Relaxed structures from a DFT study of these cases:
- a 2-atom In cluster on bare AlN(10-10)
- a single In adatom on bare AlN(10-10)
- a 3-atom In cluster on bare AlN(10-10)
- a 4-atom In cluster on bare AlN(10-10)

They can include metastable forms and reference structures, such as a clean host or a free molecule. Learned potentials proposed many of the starting structures, and made any amorphous part.

A slab (Al48In4N48), relaxed in PBEsol with the first 48 atoms held:
100
Lattice="10.556 0 0 -4.6852 8.7729 0 0 0 27.4" pbc="T T F"
N 8.3 0.931 2
N 0.482 2.393 2
N 3.22 3.856 2
N 5.958 5.318 2
N -1.861 6.78 2
N 0.877 8.242 2
Al 1.306 0.851 2.201
Al 4.044 2.313 2.201
Al 6.782 3.775 2.201
Al -1.037 5.237 2.201
Al 1.701 6.699 2.201
Al 4.439 8.161 2.201
Al 6.656 0.716 2.763
N 3.024 0.928 2.84
Al -1.162 2.178 2.763
N 5.762 2.39 2.84
Al 1.576 3.64 2.763
N -2.057 3.853 2.84
Al 4.313 5.102 2.763
N 0.681 5.315 2.84
Al -3.505 6.564 2.763
N 3.419 6.777 2.84
Al -0.767 8.026 2.763
N -4.399 8.239 2.84
N 6.92 0.221 4.64
N -0.898 1.683 4.64
N 1.84 3.146 4.64
N 4.577 4.608 4.64
N -3.241 6.07 4.64
N -0.503 7.532 4.64
Al -0.01 0.019 4.68
Al 2.728 1.482 4.68
Al 5.466 2.944 4.68
Al -2.352 4.406 4.68
Al 0.386 5.868 4.68
Al 3.124 7.33 4.68
Al 5.277 0.003 5.512
N 1.644 0.218 5.535
Al 8.015 1.465 5.512
N 4.381 1.681 5.535
Al 0.197 2.927 5.512
N 7.119 3.143 5.535
Al 2.935 4.389 5.512
N -0.699 4.605 5.535
Al 5.672 5.852 5.512
N 2.039 6.067 5.535
Al -2.146 7.314 5.512
N 4.776 7.529 5.535
N 8.293 0.953 7.315
Al 4.095 2.196 7.341
N 0.458 2.41 7.348
Al 6.848 3.664 7.338
N 3.206 3.877 7.334
N 5.952 5.339 7.32
Al 1.758 6.583 7.345
N -1.873 6.807 7.332
Al 4.503 8.056 7.339
N 0.867 8.262 7.323
Al 1.367 0.737 7.36
Al -0.973 5.123 7.352
Al 6.652 0.749 8.192
Al 9.354 2.189 8.239
N 5.744 2.413 8.199
Al 1.554 3.668 8.203
N 8.486 3.872 8.223
Al 4.313 5.136 8.197
N 0.67 5.342 8.247
Al 7.024 6.6 8.204
N 3.416 6.796 8.203
Al -0.774 8.06 8.206
N 6.131 8.273 8.246
N 3.014 0.96 8.255
N 6.958 0.217 9.972
Al 5.476 2.906 10.007
N 4.594 4.588 10.025
N -3.234 6.059 10.007
Al 3.138 7.311 10.016
N -0.487 7.515 10.042
Al 0.005 0.002 10.106
Al 2.747 1.435 10.125
N 9.613 1.653 10.095
N 1.851 3.123 10.069
Al -2.329 4.388 10.057
Al 0.397 5.837 10.124
Al 0.11 3.031 10.697
Al 2.88 4.53 10.667
Al -2.208 7.417 10.687
Al 5.313 0.022 10.786
N 7.098 3.153 10.845
N 1.646 0.2 10.917
N 4.431 1.646 10.9
N -0.707 4.593 10.899
Al 5.685 5.875 10.919
N 2.062 6.094 10.893
N 4.78 7.486 10.888
Al 7.918 1.498 11.009
In 6.421 4.017 12.871
In 4.074 7.739 13.012
In 5.178 1.406 13.157
In 7.662 1.354 14.601

A slab (Al48In4N48), relaxed in rev-vdW-DF2 with the first 48 atoms held:
100
Lattice="10.556 0 0 -4.6852 8.7729 0 0 0 27.4" pbc="T T F"
N 8.3 0.931 2
N 0.482 2.393 2
N 3.22 3.856 2
N 5.958 5.318 2
N -1.861 6.78 2
N 0.877 8.242 2
Al 1.306 0.851 2.201
Al 4.044 2.313 2.201
Al 6.782 3.775 2.201
Al -1.037 5.237 2.201
Al 1.701 6.699 2.201
Al 4.439 8.161 2.201
Al 6.656 0.716 2.763
N 3.024 0.928 2.84
Al -1.162 2.178 2.763
N 5.762 2.39 2.84
Al 1.576 3.64 2.763
N -2.057 3.853 2.84
Al 4.313 5.102 2.763
N 0.681 5.315 2.84
Al -3.505 6.564 2.763
N 3.419 6.777 2.84
Al -0.767 8.026 2.763
N -4.399 8.239 2.84
N 6.92 0.221 4.64
N -0.898 1.683 4.64
N 1.84 3.146 4.64
N 4.577 4.608 4.64
N -3.241 6.07 4.64
N -0.503 7.532 4.64
Al -0.01 0.019 4.68
Al 2.728 1.482 4.68
Al 5.466 2.944 4.68
Al -2.352 4.406 4.68
Al 0.386 5.868 4.68
Al 3.124 7.33 4.68
Al 5.277 0.003 5.512
N 1.644 0.218 5.535
Al 8.015 1.465 5.512
N 4.381 1.681 5.535
Al 0.197 2.927 5.512
N 7.119 3.143 5.535
Al 2.935 4.389 5.512
N -0.699 4.605 5.535
Al 5.672 5.852 5.512
N 2.039 6.067 5.535
Al -2.146 7.314 5.512
N 4.776 7.529 5.535
N 8.294 0.952 7.32
Al 4.094 2.193 7.347
Al 6.852 3.664 7.345
N 3.204 3.875 7.336
N 5.957 5.339 7.324
Al 1.756 6.583 7.346
N -1.873 6.806 7.342
Al 4.507 8.055 7.344
N 0.864 8.261 7.326
Al 1.365 0.732 7.373
N 0.459 2.409 7.355
Al -0.971 5.124 7.362
Al 6.648 0.749 8.196
N 5.744 2.413 8.207
Al 1.554 3.666 8.213
N -2.065 3.871 8.237
Al 4.316 5.133 8.2
Al 7.023 6.601 8.225
N 3.413 6.792 8.202
Al -0.773 8.059 8.223
N 3.014 0.958 8.27
Al 9.357 2.184 8.255
N 0.675 5.344 8.268
N 6.128 8.273 8.27
N 6.951 0.209 9.975
Al 5.477 2.907 10.022
N 4.597 4.587 10.025
N -3.232 6.058 10.036
Al 3.156 7.318 10.003
Al 2.748 1.435 10.147
N 9.617 1.647 10.123
N 1.848 3.123 10.083
Al -2.328 4.386 10.075
N -0.479 7.519 10.07
Al 0.4 5.842 10.152
Al 5.862 8.757 10.163
Al 0.114 3.022 10.739
Al 2.898 4.507 10.692
Al -2.201 7.413 10.73
Al 5.316 0.039 10.826
N 1.649 0.197 10.94
N 4.425 1.663 10.927
N 7.102 3.145 10.854
N -0.701 4.591 10.925
Al 5.676 5.876 10.946
N 2.087 6.091 10.926
N 4.754 7.475 10.933
Al 7.909 1.486 11.011
In 6.466 3.982 12.923
In 3.548 7.182 13.009
In 5.118 1.326 13.273
In 7.737 1.2 14.553
